Relaxed surfaces of NbMg2N3 (Imm2)

Miller indices refer to the conventional cell with roughly a = 3.1 Å, b = 9.2 Å, c = 4.4 Å. A slab's termination, or an adsorbate's site, needn't be the most stable one. Unless it was free, the lattice is the bulk crystal's, which may come from another functional.

A (130) slab (10 Mg, 15 N and 5 Nb atoms), relaxed in r2SCAN:
30
Lattice="4.4277 0 0 -2.2139 6.5421 0 0 0 23.6581" pbc="T T F"
N 2.102 2.158 7.4
N -0.024 4.222 7.393
Mg 2.238 4.353 7.446
Mg 0.035 6.489 7.455
N 4.394 0.059 7.568
Nb 0.185 2.264 7.583
N 2.126 0.001 9.647
N 0.022 2.133 9.554
Mg 0.055 4.351 9.631
Nb -2.009 6.472 9.59
Mg 2.263 2.19 9.683
N 2.216 4.433 9.729
Mg 2.268 0.049 11.84
Mg 0.054 2.153 11.818
N -0.085 4.372 11.829
Nb 2.435 4.372 11.829
N 2.212 6.475 11.755
N 2.212 2.269 11.903
N 2.216 4.311 13.929
Mg 0.049 0.012 13.975
N -0.088 2.201 14.011
Mg 0.055 4.393 14.027
N 2.236 0.068 14.105
Nb 2.418 2.272 14.068
N 2.18 2.142 16.09
Nb 0.185 6.48 16.075
Mg 0.035 2.254 16.203
Mg 2.238 4.39 16.212
N 4.316 0.044 16.258
N -0.024 4.522 16.266

A (001) slab (10 Mg, 15 N and 5 Nb atoms), relaxed in r2SCAN with the first 6 atoms held:
30
Lattice="3.0766 0 0 0 9.2741 0 0 0 23.9396" pbc="T T F"
N 0 0 11.818
N 0 3.202 11.904
N 0 6.073 11.904
Mg 1.538 1.581 11.959
Mg 1.538 7.693 11.959
Nb 1.538 4.637 12.122
Mg 1.538 1.562 7.529
N 0 3.226 7.531
N 0 6.048 7.531
Mg 1.538 7.712 7.529
N 0 0 7.627
Nb 1.538 4.637 7.8
Nb 0 0 9.605
N 1.538 1.461 9.746
N 1.538 4.637 9.74
N 1.538 7.813 9.746
Mg 0 3.016 9.76
Mg 0 6.258 9.76
Nb 0 0 14.058
N 1.538 1.468 14.08
Mg 0 2.964 14.128
Mg 0 6.31 14.128
N 1.538 7.806 14.08
N 1.538 4.637 14.157
N 0 0 16.128
Nb 1.538 4.637 16.139
Mg 1.538 1.476 16.273
N 0 3.233 16.342
N 0 6.041 16.342
Mg 1.538 7.798 16.273
